Relaxed structures from a DFT study of an adlayer of atomic N on N-terminated ε-TaN(10-11)

They can include metastable forms and reference structures, such as a clean host or a free molecule. Learned potentials proposed many of the starting structures, and made any amorphous part.

A slab (N54Ta48), relaxed in rev-vdW-DF2 with the first 56 atoms held:
102
Lattice="10.7408 0 0 0 10.4199 0 0 0 25" pbc="T T F"
N 3.712 1.023 6
N 9.083 3.628 6
N 3.712 6.233 6
N 9.083 8.838 6
Ta 5.541 0 6.553
Ta 0.17 2.605 6.553
Ta 5.541 5.21 6.553
Ta 0.17 7.815 6.553
Ta 2.224 0 6.961
N 7.594 0.559 6.961
Ta 7.594 2.605 6.961
N 2.224 3.164 6.961
Ta 2.224 5.21 6.961
N 7.594 5.769 6.961
Ta 7.594 7.815 6.961
N 2.224 8.374 6.961
Ta 9.648 0 7.369
Ta 4.277 2.605 7.369
Ta 9.648 5.21 7.369
Ta 4.277 7.815 7.369
N 0.735 1.023 7.922
N 6.106 3.628 7.922
N 0.735 6.233 7.922
N 6.106 8.838 7.922
N 5.292 1.023 8.447
N 10.662 3.628 8.447
N 5.292 6.233 8.447
N 10.662 8.838 8.447
Ta 7.12 0 9
Ta 1.75 2.605 9
Ta 7.12 5.21 9
Ta 1.75 7.815 9
Ta 3.803 0 9.408
N 9.174 0.559 9.408
Ta 9.174 2.605 9.408
N 3.803 3.164 9.408
Ta 3.803 5.21 9.408
N 9.174 5.769 9.408
Ta 9.174 7.815 9.408
N 3.803 8.374 9.408
Ta 0.486 0 9.816
Ta 5.857 2.605 9.816
Ta 0.486 5.21 9.816
Ta 5.857 7.815 9.816
N 2.315 1.023 10.369
N 7.685 3.628 10.369
N 2.315 6.233 10.369
N 7.685 8.838 10.369
N 6.872 1.023 10.894
N 1.501 3.628 10.894
N 6.872 6.233 10.894
N 1.501 8.838 10.894
Ta 8.7 0 11.447
Ta 3.33 2.605 11.447
Ta 8.7 5.21 11.447
Ta 3.33 7.815 11.447
N 0.019 0.55 11.893
Ta 0.009 2.601 11.854
N 5.379 3.165 11.876
Ta 5.382 5.203 11.881
N 0.019 5.761 11.893
Ta 0.009 7.811 11.854
N 5.379 8.375 11.876
Ta 5.383 10.412 11.881
Ta 7.428 2.627 12.241
Ta 7.428 7.837 12.241
Ta 2.082 -0.001 12.27
Ta 2.082 5.209 12.27
N 3.909 1.037 12.849
N 9.265 3.618 12.817
N 3.909 6.247 12.849
N 9.265 8.828 12.818
N 8.391 1.05 13.187
N 8.391 6.26 13.188
N 3.012 3.603 13.31
N 3.012 8.813 13.309
Ta 4.981 2.587 14.049
Ta 10.235 5.119 13.986
Ta 4.981 7.797 14.049
Ta 10.236 10.328 13.986
Ta 6.986 0.029 14.339
N 1.499 0.518 14.288
Ta 1.482 2.582 14.325
N 7.046 3.189 14.337
Ta 6.987 5.239 14.341
N 1.498 5.728 14.288
Ta 1.484 7.792 14.326
N 7.046 8.399 14.336
Ta 8.974 2.418 14.7
Ta 8.974 7.628 14.701
Ta 3.748 5.113 14.773
Ta 3.747 10.322 14.773
N 5.451 0.916 15.152
N 10.655 3.46 15.166
N 5.451 6.127 15.152
N 10.656 8.67 15.167
N 8.854 0.602 15.461
N 2.18 1.059 15.487
N 8.851 5.812 15.462
N 2.179 6.266 15.487
N 4.223 3.491 15.618
N 4.219 8.7 15.617

A slab (N56Ta48), relaxed in rev-vdW-DF2 with the first 56 atoms held:
104
Lattice="10.7408 0 0 0 10.4199 0 0 0 25" pbc="T T F"
N 3.712 1.023 6
N 9.083 3.628 6
N 3.712 6.233 6
N 9.083 8.838 6
Ta 5.541 0 6.553
Ta 0.17 2.605 6.553
Ta 5.541 5.21 6.553
Ta 0.17 7.815 6.553
Ta 2.224 0 6.961
N 7.594 0.559 6.961
Ta 7.594 2.605 6.961
N 2.224 3.164 6.961
Ta 2.224 5.21 6.961
N 7.594 5.769 6.961
Ta 7.594 7.815 6.961
N 2.224 8.374 6.961
Ta 9.648 0 7.369
Ta 4.277 2.605 7.369
Ta 9.648 5.21 7.369
Ta 4.277 7.815 7.369
N 0.735 1.023 7.922
N 6.106 3.628 7.922
N 0.735 6.233 7.922
N 6.106 8.838 7.922
N 5.292 1.023 8.447
N 10.662 3.628 8.447
N 5.292 6.233 8.447
N 10.662 8.838 8.447
Ta 7.12 0 9
Ta 1.75 2.605 9
Ta 7.12 5.21 9
Ta 1.75 7.815 9
Ta 3.803 0 9.408
N 9.174 0.559 9.408
Ta 9.174 2.605 9.408
N 3.803 3.164 9.408
Ta 3.803 5.21 9.408
N 9.174 5.769 9.408
Ta 9.174 7.815 9.408
N 3.803 8.374 9.408
Ta 0.486 0 9.816
Ta 5.857 2.605 9.816
Ta 0.486 5.21 9.816
Ta 5.857 7.815 9.816
N 2.315 1.023 10.369
N 7.685 3.628 10.369
N 2.315 6.233 10.369
N 7.685 8.838 10.369
N 6.872 1.023 10.894
N 1.501 3.628 10.894
N 6.872 6.233 10.894
N 1.501 8.838 10.894
Ta 8.7 0 11.447
Ta 3.33 2.605 11.447
Ta 8.7 5.21 11.447
Ta 3.33 7.815 11.447
N 0.021 0.544 11.835
Ta 5.363 5.187 11.842
Ta 10.735 7.796 11.782
Ta 5.401 0.052 11.932
Ta 10.731 2.581 11.864
N 5.367 3.145 11.86
N 0.009 5.766 11.878
N 5.433 8.401 11.906
Ta 7.433 2.609 12.233
Ta 2.078 5.239 12.28
Ta 7.523 7.767 12.285
Ta 2.017 10.4 12.298
N 9.261 8.842 12.617
N 3.788 1.033 12.687
N 9.223 3.655 12.75
N 3.912 6.259 12.83
N 8.596 1.078 13.173
N 3.077 3.578 13.435
N 8.389 6.107 13.354
N 3.02 8.768 13.389
Ta 5.033 7.847 13.918
Ta 4.913 2.211 13.967
Ta 10.231 4.969 14.04
Ta 10.144 10.028 14.052
N 5.676 0.144 14.201
N 1.284 0.384 14.284
N 6.917 2.976 14.339
Ta 6.848 5.039 14.263
N 1.506 5.757 14.253
N 7.222 8.272 14.293
Ta 1.417 7.759 14.45
Ta 8.831 2.216 14.727
N 10.723 2.953 14.659
Ta 3.571 5.176 14.779
Ta 2.023 2.688 14.896
N 10.244 8.188 14.955
Ta 3.106 10.011 15.052
N 5.361 6.277 15.244
N 5.118 9.607 15.285
N 3.595 1.554 15.411
Ta 8.513 7.135 15.535
N 8.864 0.456 15.577
N 9.239 5.237 15.657
Ta 7.153 9.669 15.66
N 6.586 6.015 15.922
N 2.712 4.071 16.039
N 2.299 8.593 15.997
N 7.901 8.41 16.839

A slab (N56Ta48), relaxed in rev-vdW-DF2 with the first 56 atoms held:
104
Lattice="10.7408 0 0 0 10.4199 0 0 0 25" pbc="T T F"
N 3.712 1.023 6
N 9.083 3.628 6
N 3.712 6.233 6
N 9.083 8.838 6
Ta 5.541 0 6.553
Ta 0.17 2.605 6.553
Ta 5.541 5.21 6.553
Ta 0.17 7.815 6.553
Ta 2.224 0 6.961
N 7.594 0.559 6.961
Ta 7.594 2.605 6.961
N 2.224 3.164 6.961
Ta 2.224 5.21 6.961
N 7.594 5.769 6.961
Ta 7.594 7.815 6.961
N 2.224 8.374 6.961
Ta 9.648 0 7.369
Ta 4.277 2.605 7.369
Ta 9.648 5.21 7.369
Ta 4.277 7.815 7.369
N 0.735 1.023 7.922
N 6.106 3.628 7.922
N 0.735 6.233 7.922
N 6.106 8.838 7.922
N 5.292 1.023 8.447
N 10.662 3.628 8.447
N 5.292 6.233 8.447
N 10.662 8.838 8.447
Ta 7.12 0 9
Ta 1.75 2.605 9
Ta 7.12 5.21 9
Ta 1.75 7.815 9
Ta 3.803 0 9.408
N 9.174 0.559 9.408
Ta 9.174 2.605 9.408
N 3.803 3.164 9.408
Ta 3.803 5.21 9.408
N 9.174 5.769 9.408
Ta 9.174 7.815 9.408
N 3.803 8.374 9.408
Ta 0.486 0 9.816
Ta 5.857 2.605 9.816
Ta 0.486 5.21 9.816
Ta 5.857 7.815 9.816
N 2.315 1.023 10.369
N 7.685 3.628 10.369
N 2.315 6.233 10.369
N 7.685 8.838 10.369
N 6.872 1.023 10.894
N 1.501 3.628 10.894
N 6.872 6.233 10.894
N 1.501 8.838 10.894
Ta 8.7 0 11.447
Ta 3.33 2.605 11.447
Ta 8.7 5.21 11.447
Ta 3.33 7.815 11.447
N 0.027 0.627 11.82
N 5.367 3.172 11.82
Ta 5.362 5.202 11.822
N 0.003 5.743 11.844
Ta 0.01 7.796 11.838
Ta 5.392 10.39 11.844
Ta 0.001 2.676 11.929
N 5.406 8.35 11.917
Ta 2.109 10.412 12.233
Ta 7.407 2.59 12.255
Ta 2.074 5.192 12.271
Ta 7.499 7.841 12.309
N 3.899 1.027 12.641
N 9.178 3.663 12.768
N 3.938 6.21 12.81
N 9.321 8.897 12.776
N 8.382 0.979 13.3
N 2.961 8.792 13.342
N 3.134 3.591 13.435
N 8.463 6.228 13.353
Ta 10.384 0.16 13.827
Ta 4.77 2.326 13.948
N 1.637 0.55 14.149
Ta 10.162 5.215 14.092
N 1.445 5.702 14.142
Ta 4.976 7.796 14.121
N 6.707 2.886 14.235
Ta 1.516 7.693 14.323
Ta 7.077 4.918 14.394
N 7.209 8.35 14.352
Ta 6.993 10.295 14.437
N 10.558 2.158 14.471
N 5.053 9.8 14.61
Ta 1.828 2.592 14.657
Ta 9.283 7.858 14.712
Ta 8.6 2.33 14.94
Ta 3.248 5.193 15.038
Ta 3.102 10.083 15.084
N 0.134 9.146 15.215
N 5.929 6.309 15.251
N 3.419 7.215 15.321
N 3.621 1.612 15.365
N 8.686 4.296 15.357
N 5.284 5.129 15.458
N 10.065 6.463 15.644
N 1.407 9.017 15.846
N 7.907 0.785 15.897
N 2.228 3.91 16.006

A slab (N56Ta48), relaxed in rev-vdW-DF2 with the first 56 atoms held:
104
Lattice="10.7408 0 0 0 10.4199 0 0 0 25" pbc="T T F"
N 3.712 1.023 6
N 9.083 3.628 6
N 3.712 6.233 6
N 9.083 8.838 6
Ta 5.541 0 6.553
Ta 0.17 2.605 6.553
Ta 5.541 5.21 6.553
Ta 0.17 7.815 6.553
Ta 2.224 0 6.961
N 7.594 0.559 6.961
Ta 7.594 2.605 6.961
N 2.224 3.164 6.961
Ta 2.224 5.21 6.961
N 7.594 5.769 6.961
Ta 7.594 7.815 6.961
N 2.224 8.374 6.961
Ta 9.648 0 7.369
Ta 4.277 2.605 7.369
Ta 9.648 5.21 7.369
Ta 4.277 7.815 7.369
N 0.735 1.023 7.922
N 6.106 3.628 7.922
N 0.735 6.233 7.922
N 6.106 8.838 7.922
N 5.292 1.023 8.447
N 10.662 3.628 8.447
N 5.292 6.233 8.447
N 10.662 8.838 8.447
Ta 7.12 0 9
Ta 1.75 2.605 9
Ta 7.12 5.21 9
Ta 1.75 7.815 9
Ta 3.803 0 9.408
N 9.174 0.559 9.408
Ta 9.174 2.605 9.408
N 3.803 3.164 9.408
Ta 3.803 5.21 9.408
N 9.174 5.769 9.408
Ta 9.174 7.815 9.408
N 3.803 8.374 9.408
Ta 0.486 0 9.816
Ta 5.857 2.605 9.816
Ta 0.486 5.21 9.816
Ta 5.857 7.815 9.816
N 2.315 1.023 10.369
N 7.685 3.628 10.369
N 2.315 6.233 10.369
N 7.685 8.838 10.369
N 6.872 1.023 10.894
N 1.501 3.628 10.894
N 6.872 6.233 10.894
N 1.501 8.838 10.894
Ta 8.7 0 11.447
Ta 3.33 2.605 11.447
Ta 8.7 5.21 11.447
Ta 3.33 7.815 11.447
N 0.041 0.529 11.807
Ta 10.671 2.57 11.835
Ta 10.725 7.812 11.786
Ta 5.394 0.026 11.918
N 5.383 3.138 11.888
Ta 5.367 5.198 11.851
N 10.74 5.775 11.881
N 5.414 8.411 11.911
Ta 7.452 2.639 12.246
Ta 2.059 5.221 12.264
Ta 7.511 7.765 12.261
Ta 2.034 10.4 12.307
N 3.782 1.017 12.668
N 9.261 8.876 12.657
N 9.223 3.689 12.812
N 3.88 6.236 12.798
N 8.776 1.233 13.104
N 3.026 3.566 13.397
N 8.388 6.139 13.386
N 3.044 8.754 13.428
N 6.059 0.567 13.738
Ta 4.831 2.134 14.022
Ta 5.045 7.724 14.016
Ta 10.182 10.225 13.995
Ta 10.285 5.039 14.114
N 1.536 5.781 14.241
N 7.111 8.332 14.165
N 1.344 0.498 14.283
N 6.774 3.075 14.254
Ta 6.8 5.15 14.307
Ta 1.403 7.799 14.438
Ta 8.841 2.342 14.822
Ta 1.872 2.598 14.778
Ta 3.486 5.094 14.766
N 10.671 3.102 14.986
N 10.38 8.545 15.057
Ta 3.26 9.889 15.129
N 5.294 6.083 15.159
Ta 8.782 7.46 15.268
N 3.651 1.478 15.393
N 8.759 0.512 15.472
N 7.399 3.562 15.497
Ta 6.968 9.685 15.543
N 5.024 9.141 15.556
N 9.582 5.755 15.731
N 2.711 3.895 15.983
N 2.228 8.55 15.996
N 7.874 8.455 16.646

A slab (N56Ta48), relaxed in rev-vdW-DF2 with the first 56 atoms held:
104
Lattice="10.7408 0 0 0 10.4199 0 0 0 25" pbc="T T F"
N 3.712 1.023 6
N 9.083 3.628 6
N 3.712 6.233 6
N 9.083 8.838 6
Ta 5.541 0 6.553
Ta 0.17 2.605 6.553
Ta 5.541 5.21 6.553
Ta 0.17 7.815 6.553
Ta 2.224 0 6.961
N 7.594 0.559 6.961
Ta 7.594 2.605 6.961
N 2.224 3.164 6.961
Ta 2.224 5.21 6.961
N 7.594 5.769 6.961
Ta 7.594 7.815 6.961
N 2.224 8.374 6.961
Ta 9.648 0 7.369
Ta 4.277 2.605 7.369
Ta 9.648 5.21 7.369
Ta 4.277 7.815 7.369
N 0.735 1.023 7.922
N 6.106 3.628 7.922
N 0.735 6.233 7.922
N 6.106 8.838 7.922
N 5.292 1.023 8.447
N 10.662 3.628 8.447
N 5.292 6.233 8.447
N 10.662 8.838 8.447
Ta 7.12 0 9
Ta 1.75 2.605 9
Ta 7.12 5.21 9
Ta 1.75 7.815 9
Ta 3.803 0 9.408
N 9.174 0.559 9.408
Ta 9.174 2.605 9.408
N 3.803 3.164 9.408
Ta 3.803 5.21 9.408
N 9.174 5.769 9.408
Ta 9.174 7.815 9.408
N 3.803 8.374 9.408
Ta 0.486 0 9.816
Ta 5.857 2.605 9.816
Ta 0.486 5.21 9.816
Ta 5.857 7.815 9.816
N 2.315 1.023 10.369
N 7.685 3.628 10.369
N 2.315 6.233 10.369
N 7.685 8.838 10.369
N 6.872 1.023 10.894
N 1.501 3.628 10.894
N 6.872 6.233 10.894
N 1.501 8.838 10.894
Ta 8.7 0 11.447
Ta 3.33 2.605 11.447
Ta 8.7 5.21 11.447
Ta 3.33 7.815 11.447
Ta 5.371 5.213 11.845
N 0.015 0.573 11.88
Ta 0.001 2.612 11.878
N 5.373 3.182 11.88
N 0.012 5.774 11.86
Ta 0 7.816 11.862
N 5.406 8.339 11.866
Ta 5.418 10.412 12.007
Ta 7.427 2.632 12.249
Ta 2.055 5.242 12.245
Ta 7.452 7.78 12.238
Ta 2.058 0.029 12.256
N 3.895 6.222 12.833
N 9.267 8.863 12.831
N 3.873 1.084 12.878
N 9.272 3.654 12.868
N 3.035 3.684 13.206
N 8.467 6.22 13.21
N 2.985 8.845 13.182
N 8.442 1.083 13.276
Ta 10.333 5.198 13.974
Ta 4.912 7.73 14.042
Ta 10.286 10.402 14.025
N 6.663 3.432 14.1
N 5.365 9.755 14.072
Ta 4.769 2.506 14.16
N 1.579 0.611 14.309
N 1.589 5.811 14.333
Ta 1.558 7.85 14.332
Ta 1.653 2.642 14.358
N 6.989 7.834 14.431
Ta 7.082 5.514 14.628
Ta 7.163 0.321 14.68
Ta 9.103 7.695 14.708
Ta 9.229 2.571 14.807
Ta 3.51 5.115 14.756
Ta 3.476 10.13 14.841
N 0.13 3.534 15.22
N 7.538 3.614 15.196
N 5.239 6.014 15.239
N 0.024 8.756 15.184
N 7.523 8.892 15.271
N 3.349 3.361 15.531
N 9.14 5.936 15.535
N 3.307 8.2 15.471
N 9.173 0.796 15.591
N 5.775 1.486 15.669
N 4.585 0.925 15.821

A slab (N57Ta48), relaxed in rev-vdW-DF2 with the first 56 atoms held:
105
Lattice="10.7408 0 0 0 10.4199 0 0 0 25" pbc="T T F"
N 3.712 1.023 6
N 9.083 3.628 6
N 3.712 6.233 6
N 9.083 8.838 6
Ta 5.541 0 6.553
Ta 0.17 2.605 6.553
Ta 5.541 5.21 6.553
Ta 0.17 7.815 6.553
Ta 2.224 0 6.961
N 7.594 0.559 6.961
Ta 7.594 2.605 6.961
N 2.224 3.164 6.961
Ta 2.224 5.21 6.961
N 7.594 5.769 6.961
Ta 7.594 7.815 6.961
N 2.224 8.374 6.961
Ta 9.648 0 7.369
Ta 4.277 2.605 7.369
Ta 9.648 5.21 7.369
Ta 4.277 7.815 7.369
N 0.735 1.023 7.922
N 6.106 3.628 7.922
N 0.735 6.233 7.922
N 6.106 8.838 7.922
N 5.292 1.023 8.447
N 10.662 3.628 8.447
N 5.292 6.233 8.447
N 10.662 8.838 8.447
Ta 7.12 0 9
Ta 1.75 2.605 9
Ta 7.12 5.21 9
Ta 1.75 7.815 9
Ta 3.803 0 9.408
N 9.174 0.559 9.408
Ta 9.174 2.605 9.408
N 3.803 3.164 9.408
Ta 3.803 5.21 9.408
N 9.174 5.769 9.408
Ta 9.174 7.815 9.408
N 3.803 8.374 9.408
Ta 0.486 0 9.816
Ta 5.857 2.605 9.816
Ta 0.486 5.21 9.816
Ta 5.857 7.815 9.816
N 2.315 1.023 10.369
N 7.685 3.628 10.369
N 2.315 6.233 10.369
N 7.685 8.838 10.369
N 6.872 1.023 10.894
N 1.501 3.628 10.894
N 6.872 6.233 10.894
N 1.501 8.838 10.894
Ta 8.7 0 11.447
Ta 3.33 2.605 11.447
Ta 8.7 5.21 11.447
Ta 3.33 7.815 11.447
N 0.02 0.55 11.826
Ta 10.715 2.588 11.829
Ta 5.376 5.196 11.85
Ta 10.735 7.788 11.78
Ta 5.409 0.029 11.917
N 5.371 3.158 11.864
N 0.006 5.754 11.896
N 5.42 8.405 11.891
Ta 7.446 2.592 12.234
Ta 7.511 7.784 12.249
Ta 2.074 5.203 12.289
Ta 2.018 10.4 12.284
N 9.273 8.845 12.628
N 3.787 1.008 12.652
N 9.212 3.648 12.796
N 3.933 6.222 12.828
N 8.612 1.08 13.189
N 8.456 6.157 13.324
N 3.013 8.757 13.39
N 3.079 3.563 13.454
Ta 4.768 2.12 14.011
Ta 10.219 4.956 14.03
Ta 5.119 7.717 13.962
Ta 10.15 10.13 13.984
N 5.666 0.16 14.21
N 7.19 8.287 14.242
N 1.303 0.449 14.272
N 6.706 2.909 14.258
N 1.479 5.756 14.284
Ta 7.069 4.987 14.404
Ta 1.422 7.772 14.429
Ta 1.804 2.564 14.739
Ta 8.796 2.205 14.857
Ta 3.344 5.079 14.917
N 10.586 3.038 14.998
N 10.361 8.367 15.023
Ta 3.125 9.974 15.052
N 5.563 5.947 15.177
N 5.12 9.562 15.244
Ta 8.719 7.348 15.303
N 3.518 1.523 15.409
N 8.839 0.386 15.584
N 7.272 3.29 15.566
N 9.016 5.415 15.576
N 4.513 6.669 15.667
Ta 7.128 9.648 15.69
N 2.515 3.879 16.037
N 2.258 8.593 15.981
N 7.857 8.28 16.755

A slab (N57Ta48), relaxed in rev-vdW-DF2 with the first 56 atoms held:
105
Lattice="10.7408 0 0 0 10.4199 0 0 0 25" pbc="T T F"
N 3.712 1.023 6
N 9.083 3.628 6
N 3.712 6.233 6
N 9.083 8.838 6
Ta 5.541 0 6.553
Ta 0.17 2.605 6.553
Ta 5.541 5.21 6.553
Ta 0.17 7.815 6.553
Ta 2.224 0 6.961
N 7.594 0.559 6.961
Ta 7.594 2.605 6.961
N 2.224 3.164 6.961
Ta 2.224 5.21 6.961
N 7.594 5.769 6.961
Ta 7.594 7.815 6.961
N 2.224 8.374 6.961
Ta 9.648 0 7.369
Ta 4.277 2.605 7.369
Ta 9.648 5.21 7.369
Ta 4.277 7.815 7.369
N 0.735 1.023 7.922
N 6.106 3.628 7.922
N 0.735 6.233 7.922
N 6.106 8.838 7.922
N 5.292 1.023 8.447
N 10.662 3.628 8.447
N 5.292 6.233 8.447
N 10.662 8.838 8.447
Ta 7.12 0 9
Ta 1.75 2.605 9
Ta 7.12 5.21 9
Ta 1.75 7.815 9
Ta 3.803 0 9.408
N 9.174 0.559 9.408
Ta 9.174 2.605 9.408
N 3.803 3.164 9.408
Ta 3.803 5.21 9.408
N 9.174 5.769 9.408
Ta 9.174 7.815 9.408
N 3.803 8.374 9.408
Ta 0.486 0 9.816
Ta 5.857 2.605 9.816
Ta 0.486 5.21 9.816
Ta 5.857 7.815 9.816
N 2.315 1.023 10.369
N 7.685 3.628 10.369
N 2.315 6.233 10.369
N 7.685 8.838 10.369
N 6.872 1.023 10.894
N 1.501 3.628 10.894
N 6.872 6.233 10.894
N 1.501 8.838 10.894
Ta 8.7 0 11.447
Ta 3.33 2.605 11.447
Ta 8.7 5.21 11.447
Ta 3.33 7.815 11.447
N 0.026 0.557 11.84
Ta 10.691 2.591 11.832
Ta 5.374 5.194 11.843
Ta 10.736 7.794 11.78
Ta 5.385 0.021 11.888
N 5.364 3.147 11.856
N 0.021 5.749 11.909
N 5.438 8.397 11.889
Ta 7.43 2.619 12.223
Ta 2.101 5.246 12.272
Ta 7.532 7.779 12.285
Ta 2.032 10.386 12.286
N 9.292 8.855 12.638
N 3.784 1.032 12.662
N 9.158 3.644 12.827
N 3.913 6.263 12.8
N 8.579 1.077 13.189
N 3.063 8.784 13.344
N 8.398 6.106 13.421
N 3.149 3.571 13.523
N 0.63 3.049 13.729
Ta 5.105 7.839 13.948
Ta 4.807 2.186 13.981
Ta 10.2 10.172 13.998
Ta 10.283 5.007 14.085
N 1.552 5.808 14.215
N 7.229 8.348 14.238
N 1.348 0.381 14.287
N 6.736 2.91 14.262
Ta 6.792 5.085 14.288
N 5.363 10.359 14.252
Ta 1.497 7.829 14.424
Ta 8.722 2.23 14.816
Ta 3.586 5.236 14.765
N 10.636 3.064 14.97
Ta 3.256 10.061 14.979
N 5.391 6.181 15.127
N 10.439 8.49 15.061
Ta 2.087 2.771 15.152
Ta 8.867 7.361 15.302
N 3.621 1.575 15.514
N 7.328 3.519 15.502
N 5.157 9.454 15.498
N 8.78 0.462 15.618
Ta 7.189 9.592 15.749
N 9.647 5.675 15.762
N 2.461 8.542 15.912
N 2.769 4.224 16.147
N 7.982 8.269 16.779

A slab (N57Ta48), relaxed in rev-vdW-DF2 with the first 56 atoms held:
105
Lattice="10.7408 0 0 0 10.4199 0 0 0 25" pbc="T T F"
N 3.712 1.023 6
N 9.083 3.628 6
N 3.712 6.233 6
N 9.083 8.838 6
Ta 5.541 0 6.553
Ta 0.17 2.605 6.553
Ta 5.541 5.21 6.553
Ta 0.17 7.815 6.553
Ta 2.224 0 6.961
N 7.594 0.559 6.961
Ta 7.594 2.605 6.961
N 2.224 3.164 6.961
Ta 2.224 5.21 6.961
N 7.594 5.769 6.961
Ta 7.594 7.815 6.961
N 2.224 8.374 6.961
Ta 9.648 0 7.369
Ta 4.277 2.605 7.369
Ta 9.648 5.21 7.369
Ta 4.277 7.815 7.369
N 0.735 1.023 7.922
N 6.106 3.628 7.922
N 0.735 6.233 7.922
N 6.106 8.838 7.922
N 5.292 1.023 8.447
N 10.662 3.628 8.447
N 5.292 6.233 8.447
N 10.662 8.838 8.447
Ta 7.12 0 9
Ta 1.75 2.605 9
Ta 7.12 5.21 9
Ta 1.75 7.815 9
Ta 3.803 0 9.408
N 9.174 0.559 9.408
Ta 9.174 2.605 9.408
N 3.803 3.164 9.408
Ta 3.803 5.21 9.408
N 9.174 5.769 9.408
Ta 9.174 7.815 9.408
N 3.803 8.374 9.408
Ta 0.486 0 9.816
Ta 5.857 2.605 9.816
Ta 0.486 5.21 9.816
Ta 5.857 7.815 9.816
N 2.315 1.023 10.369
N 7.685 3.628 10.369
N 2.315 6.233 10.369
N 7.685 8.838 10.369
N 6.872 1.023 10.894
N 1.501 3.628 10.894
N 6.872 6.233 10.894
N 1.501 8.838 10.894
Ta 8.7 0 11.447
Ta 3.33 2.605 11.447
Ta 8.7 5.21 11.447
Ta 3.33 7.815 11.447
N 0.042 0.529 11.825
Ta 5.376 5.186 11.845
Ta 10.731 7.804 11.78
Ta 5.398 0.03 11.934
Ta 10.673 2.576 11.897
N 5.358 3.137 11.874
N 0.012 5.771 11.867
N 5.432 8.391 11.905
Ta 7.436 2.617 12.245
Ta 2.097 5.232 12.257
Ta 7.518 7.773 12.28
Ta 2.039 10.375 12.281
N 9.267 8.859 12.64
N 3.775 1.026 12.669
N 9.169 3.703 12.791
N 3.912 6.244 12.794
N 8.732 1.177 13.138
N 8.372 6.116 13.376
N 3.07 8.757 13.358
N 2.985 3.522 13.507
Ta 5.088 7.755 13.945
Ta 4.805 2.174 13.991
Ta 10.293 5.103 13.988
Ta 10.182 10.136 14.01
N 5.57 0.082 14.208
N 1.349 0.329 14.236
N 1.554 5.785 14.218
N 6.753 2.927 14.252
N 0.137 3.099 14.338
Ta 6.815 5.051 14.29
N 7.203 8.266 14.256
Ta 1.475 7.796 14.413
Ta 8.982 2.297 14.84
Ta 3.555 5.165 14.76
N 10.401 8.409 15.036
Ta 3.188 10.001 15.011
N 5.367 6.118 15.119
Ta 2.07 2.688 15.248
Ta 8.801 7.323 15.348
N 5.137 9.508 15.346
N 7.434 3.438 15.443
N 8.727 0.405 15.472
N 3.627 1.512 15.521
N 0.08 2.455 15.693
N 9.558 5.559 15.691
Ta 7.151 9.605 15.693
N 2.408 8.54 15.949
N 2.833 4.152 16.181
N 7.965 8.287 16.778

A slab (N57Ta48), relaxed in rev-vdW-DF2 with the first 56 atoms held:
105
Lattice="10.7408 0 0 0 10.4199 0 0 0 25" pbc="T T F"
N 3.712 1.023 6
N 9.083 3.628 6
N 3.712 6.233 6
N 9.083 8.838 6
Ta 5.541 0 6.553
Ta 0.17 2.605 6.553
Ta 5.541 5.21 6.553
Ta 0.17 7.815 6.553
Ta 2.224 0 6.961
N 7.594 0.559 6.961
Ta 7.594 2.605 6.961
N 2.224 3.164 6.961
Ta 2.224 5.21 6.961
N 7.594 5.769 6.961
Ta 7.594 7.815 6.961
N 2.224 8.374 6.961
Ta 9.648 0 7.369
Ta 4.277 2.605 7.369
Ta 9.648 5.21 7.369
Ta 4.277 7.815 7.369
N 0.735 1.023 7.922
N 6.106 3.628 7.922
N 0.735 6.233 7.922
N 6.106 8.838 7.922
N 5.292 1.023 8.447
N 10.662 3.628 8.447
N 5.292 6.233 8.447
N 10.662 8.838 8.447
Ta 7.12 0 9
Ta 1.75 2.605 9
Ta 7.12 5.21 9
Ta 1.75 7.815 9
Ta 3.803 0 9.408
N 9.174 0.559 9.408
Ta 9.174 2.605 9.408
N 3.803 3.164 9.408
Ta 3.803 5.21 9.408
N 9.174 5.769 9.408
Ta 9.174 7.815 9.408
N 3.803 8.374 9.408
Ta 0.486 0 9.816
Ta 5.857 2.605 9.816
Ta 0.486 5.21 9.816
Ta 5.857 7.815 9.816
N 2.315 1.023 10.369
N 7.685 3.628 10.369
N 2.315 6.233 10.369
N 7.685 8.838 10.369
N 6.872 1.023 10.894
N 1.501 3.628 10.894
N 6.872 6.233 10.894
N 1.501 8.838 10.894
Ta 8.7 0 11.447
Ta 3.33 2.605 11.447
Ta 8.7 5.21 11.447
Ta 3.33 7.815 11.447
N 0.023 0.553 11.825
Ta 10.708 2.593 11.82
Ta 5.363 5.196 11.844
Ta 10.727 7.801 11.78
Ta 5.406 0.03 11.923
N 5.373 3.147 11.851
N 0.002 5.77 11.889
N 5.426 8.41 11.899
Ta 7.461 2.617 12.218
Ta 2.074 5.218 12.279
Ta 7.521 7.766 12.286
Ta 2.026 10.402 12.281
N 9.268 8.857 12.634
N 3.798 1.017 12.669
N 9.236 3.64 12.799
N 3.92 6.241 12.809
N 8.596 1.097 13.159
N 3.047 3.566 13.413
N 8.4 6.077 13.427
N 2.997 8.766 13.404
Ta 4.785 2.205 13.998
Ta 5.101 7.765 13.971
Ta 10.152 10.185 13.972
Ta 10.293 4.98 14.108
N 5.734 0.228 14.181
N 6.756 2.942 14.23
N 1.532 5.812 14.242
N 1.32 0.497 14.256
Ta 6.798 5.057 14.269
N 7.179 8.278 14.251
Ta 1.405 7.814 14.468
Ta 8.793 2.273 14.807
Ta 1.841 2.617 14.767
Ta 3.426 5.109 14.874
N 10.605 3.042 14.984
N 10.34 8.462 15.003
Ta 3.12 10.028 15.047
N 5.136 9.647 15.169
N 5.462 6.065 15.274
N 3.565 1.574 15.398
Ta 8.785 7.325 15.363
N 8.816 0.445 15.546
N 7.351 3.494 15.489
N 4.357 6.828 15.649
Ta 7.149 9.659 15.671
N 9.687 5.671 15.774
N 2.571 3.93 16.02
N 2.231 8.688 15.998
N 7.9 8.32 16.763
